Relaxed structures from a DFT study of an S vacancy near the interface of h-BN on monolayer MoS2

They can include metastable forms and reference structures, such as a clean host or a free molecule. Learned potentials proposed many of the starting structures, and made any amorphous part.

A periodic cell (B252Mo52N252S103, charge -2, net moment 2 μB), relaxed in HSE06+D3(BJ):
659
Lattice="11.4385 19.8119 0 -11.4384 19.8119 0 0 0 16.3476" pbc="T T T"
S -3.641 7.286 1.548
S -4.54 10.334 1.54
S -2.346 12.616 1.541
S -5.429 13.383 1.537
S 6.006 13.361 1.542
S 2.928 14.128 1.542
S -0.148 14.899 1.538
S -3.23 15.672 1.537
S 8.211 15.654 1.538
S -6.315 16.438 1.538
S 5.13 16.42 1.537
S -9.391 17.192 1.541
S 2.051 17.187 1.535
S -1.028 17.958 1.536
S -4.115 18.729 1.541
S 7.339 18.712 1.538
S -7.199 19.497 1.549
S 4.256 19.474 1.535
S 1.174 20.239 1.535
S -1.914 21.01 1.541
S 9.552 21.008 1.549
S 6.468 21.763 1.54
S 3.382 22.522 1.536
S 0.292 23.288 1.538
S 5.592 24.81 1.54
S 2.505 25.572 1.536
S -0.586 26.335 1.542
S 4.708 27.86 1.537
S 1.622 28.621 1.537
S -1.466 29.376 1.542
S 3.817 30.908 1.536
S 0.736 31.664 1.537
S -2.349 32.414 1.539
S 2.929 33.954 1.536
S -0.148 34.708 1.538
S -1.023 37.761 1.542
S 0.351 3.526 1.593
S -0.507 6.506 1.592
S 1.635 8.732 1.593
S -1.456 9.563 1.561
S 3.807 11.066 1.56
S 0.735 11.835 1.55
S -10.263 20.248 1.561
S -5.005 21.782 1.56
S -8.09 22.597 1.592
S -2.804 24.058 1.55
S 8.68 24.054 1.558
S -5.94 24.83 1.592
S -3.678 27.09 1.562
S -6.796 27.797 1.593
S -4.556 30.119 1.55
Mo -1.452 2.964 3.096
Mo -2.333 6.021 3.095
Mo -0.147 8.302 3.112
Mo -3.227 9.069 3.081
Mo 5.134 9.807 3.098
Mo 2.048 10.574 3.097
Mo -1.032 11.352 3.082
Mo -4.11 12.115 3.072
Mo -7.188 12.874 3.068
Mo 4.249 12.86 3.077
Mo 1.168 13.628 3.073
Mo -1.912 14.4 3.07
Mo 6.45 15.146 3.07
Mo -4.992 15.164 3.069
Mo -8.072 15.919 3.071
Mo 3.369 15.915 3.069
Mo 0.291 16.683 3.068
Mo 8.653 17.434 3.071
Mo -2.79 17.452 3.069
Mo -5.874 18.214 3.073
Mo 5.574 18.201 3.068
Mo -8.951 18.962 3.082
Mo 2.494 18.967 3.066
Mo -0.587 19.735 3.068
Mo 10.853 19.72 3.082
Mo -3.671 20.501 3.076
Mo 7.781 20.488 3.072
Mo -6.758 21.261 3.097
Mo 4.7 21.251 3.068
Mo -9.826 22.011 3.112
Mo 1.618 22.016 3.067
Mo -1.467 22.784 3.073
Mo 6.905 23.54 3.075
Mo -4.552 23.551 3.097
Mo 3.825 24.301 3.068
Mo 0.743 25.065 3.07
Mo -2.339 25.829 3.083
Mo -5.422 26.587 3.113
Mo 6.025 26.592 3.072
Mo 2.945 27.352 3.068
Mo -0.137 28.112 3.073
Mo -3.218 28.87 3.083
Mo 5.137 29.64 3.07
Mo 2.059 30.398 3.069
Mo -1.022 31.153 3.071
Mo -4.107 31.907 3.075
Mo 1.173 33.441 3.069
Mo -1.907 34.196 3.07
Mo 0.291 36.485 3.073
Mo 0.737 5.252 3.195
Mo 2.934 7.533 3.195
Mo -7.628 24.303 3.193
S -3.665 7.291 4.614
S -1.479 9.585 4.623
S -4.55 10.34 4.607
S 3.812 11.088 4.616
S 0.728 11.859 4.614
S -2.353 12.625 4.607
S -5.432 13.385 4.602
S 6.01 13.368 4.605
S 2.927 14.137 4.604
S -0.15 14.905 4.601
S -3.231 15.673 4.601
S 8.211 15.654 4.602
S -6.313 16.433 4.602
S 5.129 16.422 4.599
S -9.391 17.181 4.608
S 2.05 17.189 4.599
S -1.027 17.957 4.599
S -4.11 18.722 4.604
S 7.334 18.709 4.601
S -7.192 19.473 4.615
S 4.255 19.474 4.599
S -10.271 20.218 4.624
S 1.175 20.238 4.599
S -1.906 21.006 4.603
S 9.534 20.992 4.614
S -4.989 21.766 4.615
S 6.461 21.759 4.602
S 3.381 22.521 4.599
S 0.299 23.286 4.601
S 8.658 24.048 4.614
S -2.78 24.051 4.615
S 5.584 24.81 4.602
S 2.507 25.572 4.6
S -0.573 26.335 4.607
S -3.647 27.099 4.625
S 4.704 27.861 4.602
S 1.626 28.622 4.602
S -1.455 29.381 4.609
S -4.539 30.137 4.617
S 3.816 30.909 4.602
S 0.738 31.664 4.603
S -2.345 32.418 4.604
S 2.929 33.952 4.602
S -0.148 34.705 4.603
S -1.028 37.751 4.608
S 0.286 3.445 4.667
S 2.495 5.757 4.697
S -0.607 6.541 4.667
S 1.596 8.828 4.667
S -8.071 22.496 4.666
S -5.839 24.814 4.667
S -6.718 27.864 4.668
B 0.118 1.144 7.911
N -0.972 2.087 7.923
N -1.788 4.445 7.944
N -2.605 6.803 7.926
B -2.332 8.217 7.915
B -4.785 8.69 7.882
N -0.972 8.689 7.947
N -3.423 9.161 7.883
B 4.201 9.16 7.939
B 1.75 9.63 7.948
N 5.563 9.633 7.91
B -0.7 10.103 7.918
N 3.112 10.104 7.932
B -3.15 10.577 7.891
N 0.661 10.576 7.921
B -5.602 11.049 7.89
N -1.789 11.049 7.903
B 5.836 11.048 7.908
N -4.24 11.522 7.902
B 3.385 11.518 7.904
N -6.691 11.993 7.899
B 0.934 11.99 7.894
N 4.747 11.992 7.915
B -1.518 12.464 7.913
N 2.296 12.463 7.891
B -3.968 12.936 7.939
N -0.156 12.936 7.901
B 7.47 12.936 7.943
B -6.418 13.408 7.927
N -2.607 13.409 7.949
B 5.02 13.406 7.936
B 2.569 13.878 7.895
N -7.508 14.351 7.923
B 0.116 14.351 7.903
N 3.931 14.35 7.928
N 1.479 14.822 7.891
N -0.974 15.295 7.937
B -7.235 15.766 7.939
B 4.203 15.765 7.937
B 1.751 16.237 7.89
N -8.325 16.708 7.913
B -0.702 16.709 7.921
N 3.113 16.708 7.906
N 0.661 17.181 7.888
N -1.791 17.653 7.942
B -8.053 18.124 7.91
B 3.386 18.123 7.896
B -10.505 18.597 7.89
N -6.692 18.595 7.936
B 0.933 18.596 7.874
N 4.747 18.595 7.921
N -9.143 19.068 7.891
B -1.519 19.068 7.908
N 2.296 19.067 7.87
B 9.921 19.067 7.919
B -3.97 19.539 7.929
N -0.156 19.54 7.88
B 7.47 19.538 7.927
N 11.282 19.54 7.899
B -6.42 20.011 7.918
N -2.608 20.011 7.91
B 5.019 20.01 7.898
N 8.831 20.01 7.917
B -8.871 20.484 7.907
N -5.058 20.482 7.915
B 2.568 20.483 7.88
N 6.381 20.482 7.902
N -7.509 20.955 7.917
B 0.117 20.955 7.889
N 3.93 20.955 7.887
N -9.959 21.428 7.928
B -2.335 21.427 7.895
N 1.479 21.428 7.896
B 9.106 21.426 7.901
B -4.787 21.899 7.898
N -0.972 21.899 7.904
B 6.654 21.898 7.884
B -7.238 22.372 7.933
N -3.424 22.37 7.895
B 4.202 22.371 7.901
N 8.016 22.37 7.889
N -5.876 22.842 7.918
B 1.751 22.843 7.935
N 5.564 22.842 7.891
B -0.699 23.314 7.935
N 3.113 23.315 7.941
B -3.151 23.786 7.909
B 8.29 23.786 7.9
B -5.604 24.258 7.929
N -1.788 24.257 7.939
B 5.837 24.258 7.901
N -4.241 24.728 7.918
N 7.198 24.729 7.896
N 4.746 25.201 7.935
B -3.969 26.143 7.918
B 7.472 26.144 7.9
N -2.606 26.614 7.929
B 5.019 26.616 7.923
N -5.058 27.086 7.924
N 6.38 27.087 7.895
N 3.929 27.558 7.942
B -2.334 28.029 7.914
B -4.787 28.501 7.903
N -0.972 28.501 7.931
N -3.423 28.973 7.893
B 4.202 28.973 7.907
B 1.75 29.444 7.921
N 5.563 29.445 7.883
B -0.701 29.916 7.904
N 3.112 29.916 7.904
B -3.152 30.388 7.895
N 0.661 30.388 7.9
N -1.789 30.861 7.896
N -4.24 31.333 7.912
B 3.385 31.332 7.886
B 0.933 31.803 7.88
B -1.518 32.276 7.906
N 2.296 32.276 7.878
N -0.156 32.748 7.891
N -2.607 33.22 7.946
B 2.569 33.691 7.889
B 0.116 34.163 7.899
N 1.479 34.634 7.888
N -0.974 35.107 7.936
B 1.751 36.05 7.894
B -0.701 36.522 7.926
N 0.661 36.993 7.896
B 1.751 3.031 7.972
B -0.698 3.502 7.954
N 0.662 3.974 8.007
B 0.935 5.388 8.031
B -1.514 5.86 7.961
N -0.155 6.331 8.02
B 2.567 7.274 8.02
B 0.118 7.745 7.993
N 3.928 7.746 7.988
N 1.478 8.217 8.01
N -5.057 13.88 7.966
N 6.382 13.879 7.971
B -2.335 14.823 7.963
B -4.785 15.294 7.986
B 6.653 15.293 7.987
N -3.424 15.766 7.997
N 8.015 15.766 7.998
N -5.874 16.237 7.982
N 5.564 16.237 7.98
B -3.153 17.181 7.974
B 8.287 17.18 7.976
B -5.603 17.652 7.965
B 5.836 17.651 7.959
N 9.647 17.652 7.95
N -4.241 18.124 7.972
N 7.197 18.123 7.971
N -8.326 23.315 7.986
N 0.663 23.786 7.968
B -8.055 24.73 8.006
B 3.385 24.73 7.958
N -6.693 25.201 7.978
B 0.934 25.2 7.988
B -1.517 25.671 7.951
N 2.296 25.672 7.995
N -0.155 26.143 7.987
B -6.421 26.615 7.96
B 2.568 27.087 7.972
B 0.117 27.557 7.964
N 1.478 28.029 7.968
B -2.335 34.635 7.962
N 2.295 5.86 8.058
N -5.603 11.049 11.248
B -6.692 11.992 11.246
N -3.969 12.935 11.249
N -6.42 13.407 11.246
B -5.058 13.879 11.248
B -7.51 14.351 11.247
N -2.335 14.822 11.249
N -4.786 15.294 11.248
B -0.973 15.294 11.249
N -7.237 15.766 11.249
B -3.424 15.766 11.248
N 4.201 15.766 11.249
B -5.875 16.238 11.25
N 1.75 16.238 11.248
B 5.563 16.238 11.249
N -0.701 16.709 11.247
B 3.112 16.709 11.247
N -3.152 17.181 11.249
B 0.661 17.181 11.247
B -1.79 17.653 11.248
N 5.835 17.653 11.248
N 3.384 18.125 11.246
B 7.197 18.125 11.25
N 0.933 18.596 11.246
B 4.746 18.596 11.246
N -1.518 19.068 11.249
B 2.295 19.068 11.245
B -0.156 19.54 11.247
N 5.018 20.011 11.247
N 2.567 20.483 11.245
B 6.38 20.483 11.25
N 0.116 20.955 11.248
B 3.929 20.955 11.246
B 1.478 21.426 11.246
N 4.201 22.37 11.246
N 1.75 22.841 11.246
B 5.563 22.842 11.25
B 3.112 23.313 11.246
B 0.66 23.785 11.249
N 3.384 24.728 11.246
N 0.933 25.2 11.249
B 4.746 25.2 11.249
B 2.295 25.672 11.247
N 5.018 26.615 11.249
N 2.567 27.087 11.247
B 3.929 27.559 11.247
B 1.478 28.03 11.248
N 4.201 28.974 11.247
N 1.75 29.446 11.247
B 5.563 29.445 11.249
B 3.112 29.917 11.246
B 0.661 30.389 11.249
N 3.384 31.333 11.246
N 0.933 31.804 11.248
B 2.295 32.276 11.246
B -0.156 32.748 11.249
N 2.567 33.691 11.247
N 0.116 34.163 11.249
B 1.478 34.635 11.249
B -0.973 35.106 11.25
N 0.116 1.143 11.268
B -0.973 2.087 11.268
N 1.75 3.029 11.282
N -0.701 3.501 11.275
B 0.661 3.973 11.282
B -1.79 4.445 11.27
N 0.933 5.388 11.288
N -1.518 5.86 11.274
B 2.295 5.86 11.289
B -0.156 6.332 11.281
B -2.607 6.803 11.266
N 2.567 7.275 11.29
N 0.116 7.747 11.28
B 3.929 7.747 11.285
N -2.335 8.218 11.265
B 1.478 8.218 11.283
N -4.786 8.69 11.252
B -0.973 8.69 11.271
B -3.424 9.162 11.257
N 4.201 9.162 11.279
N 1.75 9.634 11.277
B 5.562 9.633 11.272
N -0.701 10.105 11.266
B 3.112 10.105 11.275
N -3.152 10.577 11.255
B 0.661 10.577 11.268
B -1.79 11.048 11.258
N 5.835 11.049 11.265
B -4.241 11.52 11.25
N 3.384 11.521 11.267
N 0.933 11.992 11.262
B 4.746 11.992 11.263
N -1.518 12.464 11.255
B 2.295 12.464 11.261
B -0.156 12.935 11.256
N 7.469 12.936 11.255
B -2.607 13.407 11.25
N 5.018 13.407 11.256
N 2.567 13.879 11.255
B 6.38 13.879 11.254
N 0.116 14.351 11.252
B 3.929 14.351 11.253
B 1.478 14.822 11.251
N 6.652 15.294 11.25
B 8.014 15.766 11.25
B -8.327 16.71 11.252
N 8.286 17.181 11.25
N -5.603 17.653 11.253
B 9.648 17.653 11.252
N -8.054 18.125 11.257
B -4.241 18.125 11.252
N -10.505 18.596 11.259
B -6.692 18.597 11.258
B -9.144 19.068 11.262
N 9.921 19.068 11.256
N -3.969 19.54 11.255
N 7.469 19.54 11.251
B 11.282 19.54 11.261
N -6.42 20.011 11.263
B -2.608 20.012 11.253
B 8.831 20.012 11.256
N -8.871 20.483 11.269
B -5.059 20.483 11.262
B -7.509 20.955 11.27
B -9.96 21.427 11.273
N -2.335 21.426 11.255
N 9.103 21.427 11.26
N -4.786 21.898 11.267
B -0.974 21.898 11.252
N 6.652 21.898 11.252
N -7.237 22.37 11.278
B -3.425 22.37 11.262
B 8.014 22.37 11.258
B -5.876 22.842 11.275
B -8.327 23.314 11.284
N -0.701 23.313 11.252
N -3.152 23.785 11.264
N 8.286 23.785 11.262
N -5.603 24.257 11.279
B -1.791 24.257 11.258
N 5.835 24.257 11.251
N -8.054 24.728 11.29
B -4.242 24.728 11.271
B 7.197 24.728 11.257
B -6.693 25.2 11.286
N -1.518 25.672 11.258
N -3.969 26.144 11.271
B -0.157 26.143 11.252
N 7.469 26.143 11.258
N -6.42 26.615 11.284
B -2.608 26.615 11.263
B -5.059 27.087 11.276
B 6.38 27.087 11.253
N 0.116 27.559 11.251
N -2.335 28.03 11.26
N -4.786 28.502 11.271
B -0.974 28.502 11.254
B -3.425 28.974 11.263
N -0.701 29.917 11.252
N -3.152 30.389 11.259
B -1.791 30.861 11.254
B -4.242 31.332 11.259
N -1.518 32.276 11.251
B -2.607 33.219 11.252
N -2.335 34.634 11.25
N 1.75 36.05 11.251
N -0.701 36.521 11.252
B 0.661 36.993 11.254
N -5.058 13.88 14.526
N 6.381 13.879 14.533
B -2.336 14.824 14.533
B -4.786 15.295 14.507
B 6.653 15.294 14.51
N -3.425 15.766 14.496
N 8.014 15.766 14.498
N -5.875 16.237 14.515
N 5.563 16.237 14.513
B -3.154 17.181 14.521
B 8.286 17.18 14.522
B -5.604 17.652 14.539
N -1.792 17.653 14.549
B 5.835 17.651 14.533
N -4.242 18.124 14.529
N 7.196 18.123 14.525
N 3.112 23.315 14.548
N 0.662 23.786 14.527
B 3.384 24.73 14.532
B 0.933 25.2 14.508
N 2.295 25.672 14.495
N -0.156 26.143 14.516
B 2.567 27.087 14.52
B 0.116 27.558 14.537
N 3.928 27.559 14.55
N 1.477 28.03 14.525
B -2.336 34.635 14.536
B 0.117 1.143 14.623
N -0.973 2.086 14.611
B 1.75 3.031 14.599
B -0.699 3.502 14.595
N 0.661 3.973 14.571
N -1.789 4.445 14.592
B 0.934 5.388 14.576
B -1.516 5.86 14.585
N 2.294 5.86 14.595
N -0.156 6.331 14.556
N -2.607 6.803 14.6
B 2.566 7.275 14.59
B 0.116 7.745 14.575
N 3.928 7.747 14.596
B -2.334 8.218 14.611
N 1.477 8.218 14.571
B -4.786 8.69 14.621
N -0.973 8.689 14.592
N -3.425 9.162 14.627
B 4.2 9.161 14.619
B 1.749 9.632 14.605
N 5.562 9.634 14.634
B -0.701 10.104 14.612
N 3.111 10.105 14.616
B -3.152 10.577 14.617
N 0.66 10.576 14.613
B -5.603 11.049 14.604
N -1.791 11.05 14.612
B 5.835 11.048 14.621
N -4.241 11.522 14.596
B 3.384 11.519 14.625
N -6.692 11.993 14.592
B 0.932 11.991 14.627
N 4.747 11.993 14.608
B -1.519 12.465 14.596
N 2.295 12.464 14.627
B -3.969 12.937 14.557
N -0.157 12.937 14.609
B 7.469 12.936 14.564
B -6.419 13.408 14.564
N -2.608 13.409 14.551
B 5.019 13.407 14.574
B 2.568 13.879 14.612
N -7.508 14.351 14.569
B 0.115 14.351 14.598
N 3.93 14.351 14.575
N 1.477 14.823 14.608
N -0.975 15.295 14.558
B -7.236 15.766 14.559
B 4.202 15.765 14.558
B 1.75 16.237 14.603
N -8.326 16.708 14.59
B -0.703 16.71 14.571
N 3.113 16.708 14.585
N 0.66 17.181 14.602
N 9.646 17.652 14.553
B -8.054 18.124 14.604
B 3.385 18.123 14.592
B -10.506 18.596 14.627
N -6.692 18.595 14.58
B 0.932 18.596 14.614
N 4.746 18.595 14.568
N -9.144 19.067 14.633
B -1.52 19.068 14.586
N 2.295 19.067 14.617
B 9.92 19.067 14.593
B -3.971 19.539 14.58
N -0.157 19.54 14.61
B 7.469 19.538 14.574
N 11.281 19.539 14.623
B -6.421 20.011 14.61
N -2.608 20.011 14.592
B 5.018 20.01 14.592
N 8.83 20.01 14.594
B -8.871 20.484 14.632
N -5.059 20.482 14.608
B 2.567 20.484 14.607
N 6.38 20.482 14.595
N -7.51 20.955 14.626
B 0.116 20.956 14.603
N 3.929 20.955 14.601
N -9.96 21.427 14.619
B -2.335 21.427 14.613
N 1.478 21.428 14.592
B 9.104 21.426 14.617
B -4.787 21.898 14.634
N -0.973 21.899 14.596
B 6.653 21.898 14.617
B -7.238 22.371 14.625
N -3.424 22.37 14.628
B 4.201 22.371 14.589
N 8.014 22.369 14.623
N -5.876 22.842 14.633
B 1.75 22.843 14.555
N 5.562 22.842 14.605
N -8.327 23.314 14.596
B -0.7 23.314 14.569
B -3.152 23.786 14.621
B 8.288 23.785 14.619
B -5.604 24.258 14.632
N -1.789 24.257 14.578
B 5.835 24.258 14.599
B -8.055 24.729 14.604
N -4.241 24.729 14.629
N 7.197 24.729 14.614
N -6.693 25.201 14.607
N 4.745 25.201 14.56
B -1.517 25.672 14.565
B -3.969 26.144 14.627
B 7.47 26.144 14.613
B -6.422 26.615 14.617
N -2.606 26.615 14.599
B 5.018 26.616 14.574
N -5.059 27.087 14.631
N 6.379 27.087 14.608
B -2.335 28.029 14.606
B -4.787 28.502 14.639
N -0.973 28.501 14.576
N -3.424 28.974 14.634
B 4.201 28.973 14.585
B 1.749 29.444 14.571
N 5.562 29.446 14.612
B -0.701 29.916 14.598
N 3.111 29.917 14.586
B -3.152 30.389 14.621
N 0.661 30.388 14.594
N -1.79 30.861 14.609
N -4.241 31.334 14.606
B 3.384 31.332 14.604
B 0.933 31.804 14.613
B -1.519 32.276 14.594
N 2.295 32.276 14.613
N -0.157 32.748 14.604
N -2.607 33.22 14.554
B 2.568 33.691 14.604
B 0.115 34.163 14.597
N 1.478 34.634 14.607
N -0.974 35.107 14.56
B 1.75 36.05 14.607
B -0.702 36.521 14.576
N 0.66 36.992 14.609
